Relaxed point defects in Li3PaS4 (P2/c)

Each is one defect in a periodic cell, named by the atoms that it adds and removes. Nearby atoms may have rearranged, and its site needn't be the most stable one. Unless it was free, the lattice is the bulk crystal's, which may come from another functional.

Pa in place of one Li atom (Li17Pa7S24, charge +3, atomic moments summing to 0.9 μB), loosely relaxed in r2SCAN:
48
Lattice="-6.4967 7.6234 -0.0119 2.2986 7.6234 -6.2664 -4.1981 -7.6234 -6.2784" pbc="T T T"
Pa -2.434 0.883 -10.989
Pa -5.919 2.789 -11.022
Li -5.534 6.685 -10.993
S -4.643 0.986 -9.519
S -1.39 2.868 -9.453
S -4.778 4.656 -9.452
S -4.594 8.55 -9.455
S -7.927 2.962 -9.367
S -7.996 6.684 -9.369
Li -3.61 -4.841 -7.938
Pa -0.415 4.866 -7.881
Li -3.625 10.36 -7.865
Li -6.872 0.878 -7.834
Li -3.613 2.759 -7.754
Pa -6.82 4.885 -7.802
Li -3.606 6.843 -7.842
Li -3.629 -0.859 -7.672
Li -6.805 8.535 -7.746
S -2.46 -2.976 -6.258
S -5.786 -0.969 -6.343
S -5.807 2.908 -6.311
S -2.514 4.667 -6.295
S -5.765 6.652 -6.338
S 0.719 6.684 -6.303
S -5.887 10.591 -6.295
S -2.538 12.361 -6.321
S -5.901 -4.746 -6.213
S -2.598 0.945 -6.236
S -9.077 0.956 -6.249
S -2.654 8.602 -6.232
Li -4.772 -2.702 -4.729
Li -1.519 -0.874 -4.701
Li -4.729 0.736 -4.72
Pa -7.862 2.739 -4.658
Pa -1.533 2.682 -4.703
Li -4.705 4.915 -4.721
Li -1.684 6.693 -4.735
Li -4.833 8.371 -4.712
Li -4.876 12.408 -4.677
S -0.451 0.956 -3.177
S -3.764 -0.997 -3.095
S -3.666 2.968 -3.132
S -6.999 4.709 -3.093
S -0.537 4.675 -3.123
S -3.726 6.721 -3.118
Li -5.907 6.792 -1.764
Li -2.737 0.923 -1.683
Pa -2.682 4.952 -1.618
